Relaxed structures: GaAs/Al0.875Ga0.125As0.625Sb0.375 on GaAs(001)

Each layer is strained to the substrate's lattice, and an alloy is one quasirandom cell.

Bulk Al0.875Ga0.125As0.625Sb0.375, strained in its (001) plane (14 Al, 10 As, 2 Ga and 6 Sb atoms), relaxed in r2SCAN+rVV10:
32
Lattice="7.9917 0 0 0 7.9917 0 0 0 12.0601" pbc="T T T"
Al 3.992 3.858 0.614
Al 0.006 4.011 0.746
Al 4 0.102 0.832
Al 7.989 0.012 0.955
As 2.039 0.049 2.325
As 5.956 0.049 2.34
Sb 2.046 3.965 2.321
Sb 5.95 3.974 2.314
Al 2.12 6.1 3.795
Ga 5.883 6.088 3.801
Al 2.001 1.908 3.914
Ga 5.992 1.933 3.907
As 0 1.963 5.334
As 3.996 1.974 5.333
As 3.993 6.023 5.339
Sb 7.99 6.009 5.316
Al 3.997 3.99 6.74
Al 4.001 0.008 6.771
Al 7.987 3.881 6.842
Al 7.984 0.096 6.877
As 2.032 0.035 8.222
As 5.957 0.034 8.232
As 2.031 3.955 8.232
As 5.957 3.954 8.235
Al 2.005 6.007 9.595
Al 5.988 6.004 9.597
Al 2.098 1.976 9.709
Al 5.889 1.978 9.713
As 3.994 1.922 11.239
Sb 7.989 1.951 11.259
Sb 3.997 6.031 11.263
Sb 0 6.063 11.251

A superlattice of the two layers (20 Al, 39 As, 28 Ga and 9 Sb atoms), relaxed in r2SCAN:
96
Lattice="7.9917 0 0 0 7.9917 0 0 0 35.0393" pbc="T T T"
Ga 3.998 3.994 0.64
Ga 4.002 0.008 0.715
Ga 7.988 3.923 0.698
Ga 7.985 0.06 0.777
As 2.012 0.014 2.145
As 2.01 3.985 2.095
As 5.979 3.984 2.098
As 5.978 0.014 2.154
Ga 2.015 2.009 3.548
Ga 1.997 5.986 3.525
Ga 5.993 5.984 3.528
Ga 5.974 2.01 3.554
As 0 2.005 4.946
As 0 5.988 4.945
As 3.995 5.987 4.947
As 3.994 2.005 4.978
Ga 0 0.001 6.361
Ga 0 3.996 6.367
Ga 3.995 4.002 6.377
Ga 3.995 7.986 6.37
As 1.996 3.997 7.783
As 5.995 3.997 7.782
As 1.996 7.989 7.786
As 5.995 7.989 7.786
Ga 1.997 2.002 9.199
Ga 5.994 2.002 9.199
Ga 1.997 5.989 9.2
Ga 5.994 5.989 9.2
As 0 2.007 10.615
As 3.995 2.008 10.615
As 0 5.982 10.61
As 3.995 5.984 10.615
Ga 3.995 0 12.01
Ga 0 3.999 12.047
Ga 0 7.986 12.002
Ga 3.995 3.996 12.051
As 1.993 7.986 13.411
As 5.998 7.985 13.41
As 1.994 3.999 13.476
As 5.997 3.999 13.472
Ga 1.985 1.964 14.849
Ga 6.005 1.965 14.845
Ga 1.999 6.025 14.868
Ga 5.993 6.024 14.865
As 3.997 1.939 16.243
As 7.988 1.949 16.29
As 3.998 6.043 16.294
As 7.99 6.051 16.292
Al 0.003 4.001 17.603
Al 3.992 3.967 17.57
Al 3.999 0.024 17.779
Al 7.988 0.002 17.81
As 2.013 0.028 19.226
As 5.978 0.025 19.242
Sb 2.013 3.976 19.226
Sb 5.978 3.985 19.223
Al 2.096 6.099 20.713
Ga 5.913 6.085 20.723
Al 1.998 1.901 20.798
Ga 5.992 1.923 20.791
As 0.001 1.96 22.227
As 3.995 1.97 22.218
As 3.995 6.022 22.23
Sb 0.003 6.008 22.256
Al 3.997 3.987 23.63
Al 4.001 0.008 23.664
Al 7.988 3.868 23.75
Al 7.986 0.106 23.788
As 2.037 0.038 25.123
As 5.953 0.038 25.132
As 2.035 3.953 25.129
As 5.954 3.952 25.13
Al 2.008 6.006 26.49
Al 5.986 6.002 26.491
Al 2.1 1.979 26.607
Al 5.887 1.981 26.61
As 3.994 1.927 28.132
Sb 0.001 6.062 28.143
Sb 7.99 1.961 28.155
Sb 3.998 6.027 28.16
Al 3.994 3.855 29.575
Al 0.007 4.016 29.709
Al 4.002 0.107 29.778
Al 7.989 0.015 29.902
As 2.041 0.057 31.267
As 5.955 0.057 31.284
Sb 2.049 3.962 31.283
Sb 5.949 3.969 31.277
Al 2.136 6.112 32.734
Ga 5.872 6.098 32.743
Al 1.999 1.902 32.875
Ga 5.995 1.926 32.874
Sb 0.001 6.027 34.224
As 0.001 1.953 34.298
As 3.996 1.963 34.293
As 3.995 6.039 34.291
